Relaxed structures: P-3m1 Ti2O(01-11) on Fm-3m HfN(100)

5 cells of Ti2O(01-11) on 8 of HfN(100), with [10-1-1] along [01-3]; the film is strained by +4.8% and −3.2% in the plane and −0.4% along its normal. The learned potential PET-MAD placed the film on the substrate, for up to three pairs of terminations. DFT then relaxed up to 6 Å on each side of the interface, with the rest of the substrate held and the rest of the film rigid, and the same atoms of each slab alone.

The interface (48 Hf, 48 N, 30 O and 60 Ti atoms), relaxed in r2SCAN+rVV10:
186
Lattice="3.192 6.3839 0 -9.5759 6.3839 0 0 0 38.4" pbc="T T F"
N -3.185 3.192 6.623
N 0.007 3.192 6.623
N -9.569 6.384 6.623
N -6.377 6.384 6.623
N -3.185 6.384 6.623
N 0.007 6.384 6.623
N -6.377 9.576 6.623
N -3.185 9.576 6.623
Hf -1.591 1.596 6.824
Hf -4.783 4.788 6.824
Hf -1.591 4.788 6.824
Hf 1.601 4.788 6.824
Hf -7.975 7.98 6.824
Hf -4.783 7.98 6.824
Hf -1.591 7.98 6.824
Hf -4.783 11.172 6.824
N -1.592 1.595 8.962
Hf -3.19 3.191 8.984
Hf 0.002 3.191 8.984
N -4.784 4.787 8.962
N -1.592 4.787 8.962
N 1.6 4.787 8.962
Hf -9.574 6.383 8.984
Hf -6.382 6.383 8.984
Hf -3.19 6.383 8.984
Hf 0.002 6.383 8.984
N -7.976 7.979 8.962
N -4.784 7.979 8.962
N -1.592 7.979 8.962
Hf -6.382 9.575 8.984
Hf -3.19 9.575 8.984
N -4.784 11.171 8.962
N 0 0 11.236
Hf -1.596 1.596 11.236
N -3.192 3.192 11.236
N 0 3.192 11.236
Hf -4.788 4.788 11.236
Hf -1.596 4.788 11.236
Hf 1.596 4.788 11.236
N -6.384 6.384 11.236
N -3.192 6.384 11.236
N 0 6.384 11.236
Hf -7.98 7.98 11.236
Hf -4.788 7.98 11.236
Hf -1.596 7.98 11.236
N -6.384 9.576 11.236
N -3.192 9.576 11.236
Hf -4.788 11.172 11.236
N -1.598 1.587 13.466
Hf -3.191 3.191 13.505
Hf 0.004 3.193 13.513
N -4.786 4.78 13.461
N -1.601 4.774 13.473
N 1.595 4.779 13.483
Hf -6.381 6.38 13.525
Hf -3.193 6.367 13.497
Hf -0.014 6.361 13.506
Hf 3.183 6.368 13.514
N -7.979 7.979 13.454
N -4.787 7.978 13.472
N -1.598 7.975 13.461
Hf -6.375 9.584 13.505
Hf -3.189 9.576 13.514
N -4.787 11.166 13.468
Hf -1.625 1.559 15.741
Hf -4.782 4.78 15.73
Hf -1.604 4.763 15.743
Hf -1.609 7.933 15.746
Hf -7.975 7.977 15.723
Hf -4.784 11.192 15.745
N -0.001 0.005 15.752
N -3.202 3.165 15.755
N -0.012 3.159 15.791
Hf 1.585 4.774 15.755
N -0.018 6.349 15.811
N -6.364 6.391 15.815
N -3.199 6.363 15.803
Hf -4.768 7.987 15.76
N -6.379 9.57 15.756
N -3.179 9.576 15.797
N -1.616 7.95 17.926
N -4.732 8.032 17.944
N -1.639 1.54 18.006
Hf -3.188 3.112 17.998
Hf 0.034 3.101 18.017
N -4.788 4.734 17.963
N -1.582 4.672 17.986
N 1.515 4.763 18.02
Hf 3.114 6.336 17.977
Hf -6.404 6.506 18.012
N -7.965 7.995 17.967
Hf -6.347 9.631 18.025
Hf -3.143 9.625 18.002
N -4.759 11.261 18.027
Hf -3.278 6.287 18.102
Hf -0.092 6.331 18.079
Ti -4.505 8.292 20.071
O 0.485 3.098 20.305
Ti 1.54 4.983 20.306
Ti -5.121 11.199 20.28
Ti -1.504 3.993 20.364
O -0.456 5.869 20.378
O -6.296 4.212 20.463
Ti -0.086 1.13 20.568
O -7.718 6.78 20.584
Ti 0.353 7.826 20.609
Ti -4.291 3.877 20.677
Ti -2.48 6.519 20.662
O -1.643 8.292 20.747
Ti -7.031 8.719 20.71
Ti -5.734 6.209 20.874
Ti 0.401 2.99 22.613
Ti -3.473 10.525 22.584
O 1.197 4.953 22.705
Ti -0.786 5.577 22.666
Ti -7.912 6.708 22.678
Ti -2.15 8.132 22.712
O -4.512 3.7 22.781
O -0.005 7.555 22.774
O -7.113 8.757 22.777
Ti -6.328 10.762 22.814
Ti -2.418 3.174 22.866
Ti -3.721 5.683 22.912
O -5.845 6.181 22.855
Ti 1.992 6.916 22.882
Ti -5.011 8.201 22.884
Ti -4.818 3.533 24.892
Ti 0.924 4.797 24.877
Ti -6.107 6.067 24.894
Ti -0.351 7.363 24.895
Ti -7.391 8.625 24.873
O -2.742 2.978 24.997
O -4.024 5.529 25.004
O 1.722 6.804 25.004
O -5.311 8.078 24.993
O -6.586 10.626 24.98
Ti -0.671 2.437 25.119
Ti -1.948 4.991 25.119
Ti -8.97 6.267 25.119
Ti -3.225 7.544 25.119
Ti -4.501 10.098 25.119
Ti -3.05 2.794 27.12
Ti -4.327 5.347 27.12
Ti 1.419 6.624 27.12
Ti -5.604 7.901 27.12
Ti -6.881 10.455 27.12
O -0.984 2.258 27.244
O -2.26 4.811 27.244
O -3.537 7.365 27.244
O -4.814 9.918 27.244
O -6.091 12.472 27.244
Ti -0.18 4.262 27.354
Ti -7.203 5.539 27.354
Ti -1.457 6.816 27.354
Ti -8.479 8.092 27.354
Ti -2.734 9.369 27.354
Ti -1.258 2.115 29.349
Ti -2.535 4.669 29.349
Ti -3.812 7.222 29.349
Ti -5.088 9.776 29.349
Ti -6.365 12.329 29.349
O -0.492 4.105 29.452
O -7.514 5.382 29.452
O -1.769 6.659 29.452
O -8.791 7.935 29.452
O -3.046 9.212 29.452
Ti 1.566 3.548 29.6
Ti -5.456 4.825 29.6
Ti 0.289 6.102 29.6
Ti -6.733 7.378 29.6
Ti -0.988 8.655 29.6
Ti 0.654 1.488 31.517
Ti -0.622 4.042 31.517
Ti -7.645 5.319 31.517
Ti -1.899 6.596 31.517
Ti -3.176 9.149 31.517
Ti -2.375 1.584 31.734
Ti -3.651 4.137 31.734
Ti 2.094 5.414 31.734
Ti -4.928 6.691 31.734
Ti -6.205 9.245 31.734
O 1.417 3.474 31.853
O -5.606 4.751 31.853
O 0.14 6.028 31.853
O -6.882 7.305 31.853
O -1.137 8.582 31.853

The strained slab of P-3m1 Ti2O(01-11) alone (30 O and 60 Ti atoms), relaxed in r2SCAN+rVV10:
90
Lattice="3.192 6.3839 0 -9.5759 6.3839 0 0 0 25.6" pbc="T T F"
O 0.617 2.936 7.066
O -0.66 5.489 7.066
O -7.682 6.766 7.066
O -1.937 8.043 7.066
O -3.214 10.597 7.066
Ti -0.08 0.972 7.174
Ti -1.357 3.526 7.174
Ti -2.634 6.08 7.174
Ti -3.911 8.633 7.174
Ti -5.188 11.187 7.174
Ti -4.407 3.627 7.415
Ti 1.338 4.904 7.415
Ti -5.684 6.18 7.415
Ti 0.061 7.457 7.415
Ti -6.961 8.734 7.415
Ti 0.441 2.844 9.318
Ti -0.835 5.397 9.318
Ti -7.858 6.674 9.318
Ti -2.112 7.951 9.318
Ti -3.389 10.505 9.318
O -4.532 3.566 9.47
O 1.214 4.842 9.47
O -5.809 6.119 9.47
O -0.063 7.396 9.47
O -7.085 8.673 9.47
Ti -2.448 3.034 9.564
Ti -3.725 5.587 9.564
Ti 2.02 6.864 9.564
Ti -5.002 8.141 9.564
Ti -6.279 10.694 9.564
Ti -4.822 3.42 11.563
Ti 0.923 4.697 11.563
Ti -6.099 5.974 11.563
Ti -0.354 7.251 11.563
Ti -7.376 8.527 11.563
O -2.747 2.874 11.679
O -4.023 5.428 11.679
O 1.722 6.704 11.679
O -5.3 7.981 11.679
O -6.577 10.535 11.679
Ti -0.67 2.339 11.798
Ti -1.947 4.892 11.798
Ti -8.969 6.169 11.798
Ti -3.224 7.446 11.798
Ti -4.5 9.999 11.798
Ti -3.049 2.696 13.798
Ti -4.326 5.249 13.798
Ti 1.419 6.526 13.798
Ti -5.603 7.803 13.798
Ti -6.88 10.356 13.798
O -0.983 2.159 13.922
O -2.26 4.713 13.922
O -3.536 7.266 13.922
O -4.813 9.82 13.922
O -6.09 12.374 13.922
Ti -0.18 4.164 14.033
Ti -7.202 5.441 14.033
Ti -1.456 6.717 14.033
Ti -8.479 7.994 14.033
Ti -2.733 9.271 14.033
Ti -1.257 2.017 16.027
Ti -2.534 4.57 16.027
Ti -3.811 7.124 16.027
Ti -5.088 9.678 16.027
Ti -6.364 12.231 16.027
O -0.491 4.007 16.13
O -7.514 5.284 16.13
O -1.768 6.56 16.13
O -8.79 7.837 16.13
O -3.045 9.114 16.13
Ti 1.567 3.45 16.278
Ti -5.455 4.726 16.278
Ti 0.29 6.003 16.278
Ti -6.732 7.28 16.278
Ti -0.987 8.557 16.278
Ti 0.655 1.39 18.195
Ti -0.622 3.944 18.195
Ti -7.644 5.221 18.195
Ti -1.898 6.497 18.195
Ti -3.175 9.051 18.195
Ti -3.65 4.039 18.412
Ti 2.095 5.316 18.412
Ti -4.927 6.593 18.412
Ti 0.818 7.87 18.412
Ti -6.204 9.146 18.412
O 1.418 3.376 18.531
O -5.605 4.653 18.531
O 0.141 5.93 18.531
O -6.882 7.206 18.531
O -1.136 8.483 18.531
